Relaxed structures from a DFT study of Nb on Rh's site at the 1/2⟨110⟩ 60° dislocation in Rh (Fm-3m)

They can include metastable forms and reference structures, such as a clean host or a free molecule. Learned potentials proposed many of the starting structures, and made any amorphous part.

The defect in the dipole's cell (NbRh629), relaxed in PBEsol with the first 426 atoms held:
630
Lattice="40.6923 0 -0.6684 1.2043 26.2167 0.6924 0 0 8.0214" pbc="T T T"
Rh 39.639 9.877 -0.299
Rh 38.204 7.618 -0.202
Rh 35.098 9.699 -0.171
Rh 36.579 11.949 -0.233
Rh 33.527 14.043 -0.163
Rh 33.828 0.95 -0.06
Rh 35.337 3.162 -0.056
Rh 32.133 5.243 -0.098
Rh 36.815 5.379 -0.078
Rh 24.398 7.395 -0.107
Rh 29.011 7.377 -0.102
Rh 19.806 7.525 -0.113
Rh 33.62 7.463 -0.122
Rh 25.966 9.565 -0.075
Rh 30.534 9.587 -0.102
Rh 21.406 9.667 -0.066
Rh 27.502 11.751 -0.056
Rh 32.038 11.811 -0.119
Rh 38.6 1.124 0.007
Rh 40.088 3.338 0.003
Rh 22.964 11.813 -0.026
Rh 2.021 7.829 0.24
Rh 0.868 5.543 0.703
Rh 35.343 20.712 0.672
Rh 36.815 22.917 0.705
Rh 38.303 25.131 0.701
Rh 2.701 1.299 0.774
Rh 40.088 20.876 0.786
Rh 41.566 23.092 0.764
Rh 7.524 1.367 0.937
Rh 4.237 3.482 0.891
Rh 40.325 14.306 0.942
Rh 38.699 18.637 0.91
Rh 12.33 1.321 1.006
Rh 9.119 3.534 1.036
Rh 40.47 7.722 1.049
Rh 38.845 12.043 1.031
Rh 37.264 16.377 1.008
Rh 13.991 3.427 1.091
Rh 5.761 5.64 1.101
Rh 37.373 9.78 1.11
Rh 35.793 14.118 1.095
Rh 29.797 5.202 1.227
Rh 34.471 5.305 1.249
Rh 15.682 5.508 1.171
Rh 10.679 5.668 1.161
Rh 22.096 7.448 1.227
Rh 26.704 7.371 1.234
Rh 31.317 7.41 1.23
Rh 35.918 7.533 1.186
Rh 17.535 7.624 1.223
Rh 13.092 7.872 1.235
Rh 32.817 9.634 1.207
Rh 34.31 11.87 1.167
Rh 31.266 13.992 1.238
Rh 36.211 1.033 1.312
Rh 32.972 3.09 1.255
Rh 37.709 3.246 1.306
Rh 39.172 5.462 1.281
Rh 8.712 7.89 1.279
Rh 23.683 9.601 1.267
Rh 28.251 9.561 1.252
Rh 19.139 9.757 1.275
Rh 14.644 9.988 1.295
Rh 10.167 10.113 1.344
Rh 25.233 11.763 1.299
Rh 29.769 11.771 1.255
Rh 20.701 11.896 1.32
Rh 16.198 12.118 1.341
Rh 4.257 7.856 1.431
Rh 5.706 10.07 1.444
Rh 7.198 12.293 1.428
Rh 11.697 12.292 1.371
Rh 17.765 14.255 1.383
Rh 13.247 14.443 1.402
Rh 8.709 14.504 1.432
Rh 14.805 16.59 1.442
Rh 2.382 25.305 1.436
Rh 2.685 12.212 1.54
Rh 4.172 14.444 1.496
Rh 1.112 16.556 1.548
Rh 5.676 16.668 1.478
Rh 10.244 16.691 1.451
Rh 2.59 18.792 1.498
Rh 7.199 18.879 1.478
Rh 11.812 18.861 1.483
Rh 4.077 21.012 1.474
Rh 13.427 21.012 1.526
Rh 8.749 21.069 1.501
Rh 5.6 23.218 1.488
Rh 7.151 25.407 1.544
Rh 1.209 9.975 1.613
Rh 10.326 23.24 1.551
Rh 11.919 25.398 1.622
Rh 35.906 25.035 1.999
Rh 0.304 1.219 2.051
Rh 1.797 3.434 2.077
Rh 37.731 20.793 2.1
Rh 39.194 23.009 2.075
Rh 40.692 25.222 2.07
Rh 5.11 1.342 2.204
Rh 40.986 18.722 2.196
Rh 9.931 1.367 2.315
Rh 6.673 3.512 2.323
Rh 3.327 5.594 2.303
Rh 41.111 12.137 2.288
Rh 39.531 16.474 2.272
Rh 36.434 18.532 2.334
Rh 11.568 3.517 2.406
Rh 39.639 9.877 2.374
Rh 36.579 11.949 2.441
Rh 38.059 14.212 2.351
Rh 35.003 16.28 2.438
Rh 13.223 5.612 2.504
Rh 8.193 5.663 2.482
Rh 38.204 7.618 2.472
Rh 35.098 9.699 2.502
Rh 33.527 14.043 2.511
Rh 33.828 0.95 2.613
Rh 35.337 3.162 2.617
Rh 32.133 5.243 2.576
Rh 36.815 5.379 2.596
Rh 24.398 7.395 2.567
Rh 29.011 7.377 2.572
Rh 19.806 7.525 2.561
Rh 33.62 7.463 2.552
Rh 15.296 7.746 2.563
Rh 10.905 7.923 2.589
Rh 25.966 9.565 2.599
Rh 30.534 9.587 2.572
Rh 21.406 9.667 2.608
Rh 16.886 9.868 2.619
Rh 22.964 11.813 2.648
Rh 27.502 11.751 2.618
Rh 32.038 11.811 2.554
Rh 38.6 1.124 2.681
Rh 40.088 3.338 2.677
Rh 6.492 7.859 2.666
Rh 7.936 10.096 2.723
Rh 12.404 10.082 2.652
Rh 18.446 12.002 2.666
Rh 13.949 12.223 2.691
Rh 9.446 12.31 2.731
Rh 15.511 14.36 2.73
Rh 4.946 12.263 2.812
Rh 6.442 14.485 2.795
Rh 10.978 14.492 2.751
Rh 3.393 16.621 2.843
Rh 7.96 16.694 2.798
Rh 12.528 16.655 2.783
Rh 4.893 18.845 2.82
Rh 14.114 18.809 2.823
Rh 9.506 18.885 2.816
Rh 1.739 20.95 2.801
Rh 6.413 21.054 2.822
Rh 3.238 23.165 2.794
Rh 4.764 25.371 2.82
Rh 2.021 7.829 2.913
Rh 3.464 10.04 2.855
Rh 1.901 14.385 2.884
Rh 11.086 21.055 2.852
Rh 7.963 23.243 2.859
Rh 12.687 23.206 2.908
Rh 9.538 25.418 2.928
Rh 35.343 20.712 3.346
Rh 2.701 1.299 3.447
Rh 0.868 5.543 3.376
Rh 36.815 22.917 3.379
Rh 41.566 23.092 3.438
Rh 38.303 25.131 3.375
Rh 40.088 20.876 3.459
Rh 7.524 1.367 3.611
Rh 4.237 3.482 3.565
Rh 40.325 14.306 3.616
Rh 38.699 18.637 3.584
Rh 12.33 1.321 3.679
Rh 9.119 3.534 3.71
Rh 40.47 7.722 3.722
Rh 38.845 12.043 3.705
Rh 37.264 16.377 3.682
Rh 13.991 3.427 3.765
Rh 15.682 5.508 3.845
Rh 5.761 5.64 3.775
Rh 10.679 5.668 3.835
Rh 37.373 9.78 3.784
Rh 34.31 11.87 3.84
Rh 35.793 14.118 3.769
Rh 32.972 3.09 3.929
Rh 29.797 5.202 3.901
Rh 34.471 5.305 3.923
Rh 22.096 7.448 3.901
Rh 26.704 7.371 3.908
Rh 31.317 7.41 3.904
Rh 35.918 7.533 3.86
Rh 17.535 7.624 3.897
Rh 13.092 7.872 3.909
Rh 23.683 9.601 3.941
Rh 28.251 9.561 3.926
Rh 32.817 9.634 3.881
Rh 19.139 9.757 3.949
Rh 29.769 11.771 3.929
Rh 31.266 13.992 3.912
Rh 36.211 1.033 3.985
Rh 37.709 3.246 3.98
Rh 39.172 5.462 3.955
Rh 8.712 7.89 3.953
Rh 14.644 9.988 3.969
Rh 10.167 10.113 4.018
Rh 25.233 11.763 3.972
Rh 20.7 11.896 3.994
Rh 16.198 12.118 4.015
Rh 11.697 12.292 4.044
Rh 4.257 7.856 4.105
Rh 5.706 10.07 4.117
Rh 7.198 12.293 4.102
Rh 17.765 14.255 4.057
Rh 13.247 14.443 4.076
Rh 8.709 14.504 4.106
Rh 14.805 16.59 4.116
Rh 10.244 16.691 4.125
Rh 4.077 21.012 4.148
Rh 2.382 25.305 4.11
Rh 2.685 12.212 4.213
Rh 4.172 14.444 4.17
Rh 1.112 16.556 4.222
Rh 5.676 16.668 4.152
Rh 2.59 18.792 4.172
Rh 7.199 18.879 4.152
Rh 11.812 18.861 4.156
Rh 13.427 21.012 4.2
Rh 8.749 21.069 4.175
Rh 5.6 23.218 4.161
Rh 10.326 23.24 4.225
Rh 7.151 25.407 4.217
Rh 1.209 9.975 4.286
Rh 11.919 25.398 4.295
Rh 0.304 1.219 4.725
Rh 39.194 23.009 4.749
Rh 35.906 25.035 4.672
Rh 40.692 25.222 4.744
Rh 1.797 3.434 4.751
Rh 37.731 20.793 4.774
Rh 5.11 1.342 4.877
Rh 39.531 16.474 4.946
Rh 40.986 18.722 4.87
Rh 9.931 1.367 4.989
Rh 6.672 3.512 4.996
Rh 3.327 5.594 4.977
Rh 39.639 9.877 5.048
Rh 41.111 12.137 4.962
Rh 38.059 14.212 5.025
Rh 36.434 18.532 5.008
Rh 11.568 3.517 5.079
Rh 38.204 7.618 5.146
Rh 36.579 11.949 5.114
Rh 35.003 16.28 5.112
Rh 32.133 5.243 5.25
Rh 13.223 5.612 5.177
Rh 8.193 5.663 5.156
Rh 24.398 7.395 5.241
Rh 29.011 7.377 5.246
Rh 19.806 7.525 5.234
Rh 33.62 7.463 5.226
Rh 15.296 7.746 5.237
Rh 30.534 9.587 5.246
Rh 35.098 9.699 5.176
Rh 32.038 11.811 5.228
Rh 33.527 14.043 5.185
Rh 33.828 0.95 5.287
Rh 35.337 3.162 5.291
Rh 40.088 3.338 5.35
Rh 36.815 5.379 5.27
Rh 6.492 7.859 5.34
Rh 10.905 7.923 5.263
Rh 25.966 9.565 5.272
Rh 21.406 9.667 5.282
Rh 16.886 9.868 5.293
Rh 12.404 10.082 5.325
Rh 22.964 11.813 5.321
Rh 27.502 11.751 5.292
Rh 18.446 12.002 5.34
Rh 38.6 1.124 5.354
Rh 7.936 10.096 5.397
Rh 13.949 12.223 5.365
Rh 9.446 12.31 5.404
Rh 15.511 14.36 5.403
Rh 10.978 14.492 5.425
Rh 3.464 10.04 5.529
Rh 4.946 12.263 5.486
Rh 6.442 14.485 5.469
Rh 3.393 16.621 5.517
Rh 7.96 16.694 5.472
Rh 12.528 16.655 5.456
Rh 4.893 18.845 5.494
Rh 14.114 18.809 5.497
Rh 9.506 18.885 5.49
Rh 1.739 20.95 5.475
Rh 6.413 21.054 5.496
Rh 11.086 21.055 5.526
Rh 3.238 23.165 5.468
Rh 7.963 23.243 5.533
Rh 4.764 25.371 5.494
Rh 2.021 7.829 5.587
Rh 1.901 14.385 5.557
Rh 12.687 23.206 5.582
Rh 9.538 25.418 5.602
Rh 0.868 5.543 6.05
Rh 35.343 20.712 6.02
Rh 38.303 25.131 6.049
Rh 2.701 1.299 6.121
Rh 40.088 20.876 6.133
Rh 36.815 22.917 6.052
Rh 41.566 23.092 6.112
Rh 4.237 3.482 6.239
Rh 7.524 1.367 6.284
Rh 40.325 14.306 6.29
Rh 38.699 18.637 6.258
Rh 12.33 1.321 6.353
Rh 13.991 3.427 6.438
Rh 9.119 3.534 6.383
Rh 5.761 5.64 6.449
Rh 40.47 7.722 6.396
Rh 38.845 12.043 6.378
Rh 35.793 14.118 6.442
Rh 37.264 16.377 6.356
Rh 15.682 5.508 6.518
Rh 10.679 5.668 6.509
Rh 35.918 7.533 6.533
Rh 37.373 9.78 6.457
Rh 34.31 11.87 6.514
Rh 32.972 3.09 6.603
Rh 29.797 5.202 6.575
Rh 34.471 5.305 6.596
Rh 39.172 5.462 6.629
Rh 22.096 7.448 6.574
Rh 26.704 7.371 6.581
Rh 31.317 7.41 6.577
Rh 17.535 7.624 6.571
Rh 8.712 7.89 6.627
Rh 13.092 7.872 6.583
Rh 23.683 9.601 6.614
Rh 28.251 9.561 6.599
Rh 32.817 9.634 6.554
Rh 19.139 9.757 6.622
Rh 14.644 9.988 6.643
Rh 25.233 11.763 6.646
Rh 29.769 11.771 6.602
Rh 31.266 13.992 6.585
Rh 36.211 1.033 6.659
Rh 37.709 3.246 6.654
Rh 10.167 10.113 6.691
Rh 20.701 11.896 6.667
Rh 16.198 12.118 6.689
Rh 11.697 12.292 6.718
Rh 17.765 14.255 6.731
Rh 4.257 7.856 6.778
Rh 5.706 10.071 6.791
Rh 7.198 12.293 6.775
Rh 4.172 14.444 6.843
Rh 13.247 14.443 6.75
Rh 8.709 14.504 6.78
Rh 14.805 16.59 6.79
Rh 5.676 16.668 6.826
Rh 10.244 16.691 6.799
Rh 2.59 18.792 6.846
Rh 7.199 18.879 6.826
Rh 11.812 18.861 6.83
Rh 4.077 21.012 6.821
Rh 8.749 21.069 6.848
Rh 5.6 23.218 6.835
Rh 2.382 25.305 6.784
Rh 2.685 12.212 6.887
Rh 1.112 16.556 6.895
Rh 13.427 21.012 6.874
Rh 10.326 23.24 6.898
Rh 7.151 25.407 6.891
Rh 1.209 9.975 6.96
Rh 11.919 25.398 6.969
Rh 35.906 25.035 7.346
Rh 0.304 1.219 7.398
Rh 1.797 3.434 7.424
Rh 37.731 20.793 7.447
Rh 39.194 23.009 7.422
Rh 40.692 25.222 7.417
Rh 40.986 18.722 7.544
Rh 5.11 1.342 7.551
Rh 41.111 12.137 7.635
Rh 39.531 16.474 7.62
Rh 9.931 1.367 7.662
Rh 6.672 3.512 7.67
Rh 3.327 5.594 7.651
Rh 38.059 14.212 7.698
Rh 36.434 18.532 7.681
Rh 11.568 3.517 7.753
Rh 8.193 5.663 7.829
Rh 35.003 16.28 7.785
Rh 13.223 5.612 7.851
Rh 15.296 7.746 7.911
Rh 10.905 7.924 7.936
Rh 6.492 7.859 8.014
Rh 16.886 9.868 7.967
Rh 12.404 10.082 7.999
Rh 18.446 12.002 8.014
Rh 13.949 12.223 8.038
Rh 7.936 10.096 8.07
Rh 9.446 12.31 8.078
Rh 15.511 14.36 8.078
Rh 6.442 14.485 8.143
Rh 10.978 14.492 8.1
Rh 7.96 16.694 8.146
Rh 12.528 16.655 8.131
Rh 1.739 20.95 8.149
Rh 3.238 23.165 8.142
Rh 3.464 10.04 8.202
Rh 4.946 12.263 8.16
Rh 1.901 14.385 8.232
Rh 3.393 16.621 8.191
Rh 4.893 18.845 8.168
Rh 14.114 18.809 8.171
Rh 9.506 18.885 8.164
Rh 6.413 21.054 8.171
Rh 11.086 21.055 8.2
Rh 7.963 23.243 8.207
Rh 4.764 25.371 8.168
Rh 12.687 23.206 8.256
Rh 9.538 25.418 8.276
Rh 19.527 1.006 -0.281
Rh 24.292 0.86 -0.244
Rh 29.065 0.851 -0.163
Rh 25.885 3.018 -0.172
Rh 21.155 3.119 -0.211
Rh 30.612 3.039 -0.111
Rh 22.784 5.245 -0.15
Rh 27.462 5.189 -0.124
Rh 29.013 13.963 -0.051
Rh 24.513 13.962 0.005
Rh 26.042 16.142 0.031
Rh 23.114 18.377 0.14
Rh 27.496 18.367 0.099
Rh 25.588 20.569 0.218
Rh 30.459 20.618 0.282
Rh 27.106 22.726 0.342
Rh 22.231 22.824 0.283
Rh 23.88 24.941 0.374
Rh 28.692 24.889 0.444
Rh 31.987 22.774 0.49
Rh 33.514 24.958 0.603
Rh 17.13 1.117 1.04
Rh 26.673 0.836 1.123
Rh 21.9 0.936 1.085
Rh 23.525 3.052 1.142
Rh 18.778 3.207 1.115
Rh 34.19 18.425 1.135
Rh 31.449 0.887 1.23
Rh 28.247 3.013 1.193
Rh 25.124 5.202 1.198
Rh 20.436 5.312 1.181
Rh 32.746 16.214 1.194
Rh 26.765 13.946 1.319
Rh 28.273 16.162 1.326
Rh 22.261 14.031 1.359
Rh 23.803 16.164 1.398
Rh 19.323 16.387 1.43
Rh 29.717 18.397 1.384
Rh 25.296 18.315 1.467
Rh 20.911 18.509 1.485
Rh 16.403 18.731 1.489
Rh 22.997 20.639 1.547
Rh 18.135 20.851 1.538
Rh 28.037 20.6 1.575
Rh 24.65 22.73 1.616
Rh 19.791 22.944 1.619
Rh 15.054 23.141 1.587
Rh 29.578 22.746 1.743
Rh 26.278 24.883 1.736
Rh 21.482 25.024 1.691
Rh 16.685 25.249 1.658
Rh 32.896 20.66 1.757
Rh 31.11 24.918 1.851
Rh 34.416 22.823 1.973
Rh 24.287 0.855 2.43
Rh 19.518 1.009 2.393
Rh 14.731 1.228 2.363
Rh 16.391 3.313 2.442
Rh 29.062 0.85 2.509
Rh 25.885 3.016 2.5
Rh 21.156 3.116 2.465
Rh 22.784 5.246 2.524
Rh 27.461 5.187 2.549
Rh 18.072 5.403 2.511
Rh 30.611 3.039 2.562
Rh 29.014 13.962 2.622
Rh 30.504 16.184 2.606
Rh 31.954 18.395 2.616
Rh 24.513 13.962 2.679
Rh 20.012 14.137 2.709
Rh 26.043 16.138 2.707
Rh 21.564 16.265 2.754
Rh 17.07 16.498 2.775
Rh 23.111 18.38 2.816
Rh 27.494 18.373 2.771
Rh 18.672 18.63 2.826
Rh 25.555 20.583 2.892
Rh 20.531 20.75 2.879
Rh 15.772 20.941 2.871
Rh 17.424 23.05 2.936
Rh 30.467 20.611 2.957
Rh 27.11 22.721 3.015
Rh 22.216 22.825 2.96
Rh 23.879 24.927 3.044
Rh 19.077 25.143 3.009
Rh 14.3 25.339 2.98
Rh 28.69 24.886 3.117
Rh 31.99 22.775 3.164
Rh 33.516 24.959 3.277
Rh 21.899 0.935 3.739
Rh 17.13 1.117 3.716
Rh 26.673 0.837 3.799
Rh 23.524 3.053 3.817
Rh 18.778 3.206 3.791
Rh 34.19 18.426 3.81
Rh 31.45 0.888 3.904
Rh 28.248 3.014 3.865
Rh 25.125 5.202 3.872
Rh 20.435 5.313 3.851
Rh 32.746 16.214 3.869
Rh 26.765 13.945 3.993
Rh 22.26 14.031 4.033
Rh 28.272 16.161 4.001
Rh 23.803 16.165 4.071
Rh 19.323 16.387 4.104
Rh 25.297 18.315 4.126
Rh 29.718 18.393 4.056
Rh 20.91 18.51 4.161
Rh 16.403 18.731 4.163
Rh 23.008 20.645 4.219
Rh 28.038 20.598 4.245
Rh 18.135 20.85 4.213
Rh 19.792 22.942 4.275
Rh 15.055 23.14 4.259
Rh 16.685 25.249 4.334
Rh 32.894 20.66 4.433
Rh 24.656 22.736 4.352
Rh 29.583 22.745 4.4
Rh 26.281 24.886 4.411
Rh 21.481 25.024 4.358
Rh 31.112 24.919 4.525
Rh 34.417 22.823 4.646
Rh 14.731 1.227 5.037
Rh 24.292 0.862 5.104
Rh 19.527 1.006 5.067
Rh 21.155 3.119 5.141
Rh 16.391 3.313 5.116
Rh 29.066 0.852 5.181
Rh 25.885 3.019 5.173
Rh 30.612 3.04 5.236
Rh 22.784 5.245 5.198
Rh 27.462 5.188 5.223
Rh 18.073 5.403 5.185
Rh 29.013 13.963 5.296
Rh 30.504 16.184 5.28
Rh 31.953 18.397 5.291
Rh 24.513 13.961 5.353
Rh 20.012 14.136 5.382
Rh 26.042 16.141 5.381
Rh 21.565 16.265 5.428
Rh 17.07 16.498 5.449
Rh 27.497 18.368 5.444
Rh 23.113 18.38 5.488
Rh 18.671 18.63 5.5
Rh 15.774 20.942 5.545
Rh 25.593 20.568 5.553
Rh 30.461 20.614 5.632
Rh 20.531 20.748 5.553
Rh 22.221 22.825 5.632
Rh 17.426 23.05 5.611
Rh 27.104 22.727 5.694
Rh 23.882 24.937 5.726
Rh 19.083 25.137 5.683
Rh 14.3 25.338 5.653
Rh 31.982 22.774 5.841
Rh 28.696 24.892 5.79
Rh 33.511 24.958 5.952
Rh 21.913 0.918 6.421
Rh 17.131 1.116 6.389
Rh 26.695 0.858 6.475
Rh 23.523 3.049 6.49
Rh 28.249 3.015 6.54
Rh 18.78 3.206 6.464
Rh 25.124 5.202 6.546
Rh 20.435 5.314 6.527
Rh 32.746 16.214 6.542
Rh 34.19 18.426 6.483
Rh 31.448 0.886 6.578
Rh 26.764 13.944 6.667
Rh 22.261 14.032 6.706
Rh 23.805 16.171 6.745
Rh 28.273 16.158 6.674
Rh 29.717 18.395 6.731
Rh 19.321 16.383 6.778
Rh 25.298 18.332 6.808
Rh 20.904 18.497 6.833
Rh 16.404 18.731 6.837
Rh 22.986 20.634 6.892
Rh 28.028 20.594 6.918
Rh 18.142 20.854 6.886
Rh 15.052 23.14 6.934
Nb 24.653 22.692 6.991
Rh 19.824 22.941 6.957
Rh 21.487 25.024 7.035
Rh 16.686 25.248 7.006
Rh 32.892 20.661 7.105
Rh 29.542 22.745 7.081
Rh 26.285 24.892 7.086
Rh 31.099 24.913 7.198
Rh 34.418 22.823 7.32
Rh 14.731 1.227 7.711
Rh 16.391 3.314 7.789
Rh 18.073 5.403 7.859
Rh 30.504 16.184 7.954
Rh 31.953 18.397 7.965
Rh 20.013 14.136 8.057
Rh 21.564 16.264 8.102
Rh 17.07 16.498 8.123
Rh 18.672 18.631 8.174
Rh 20.529 20.747 8.227
Rh 15.776 20.943 8.218
Rh 17.428 23.05 8.281
Rh 14.3 25.339 8.327
Rh 19.084 25.137 8.356
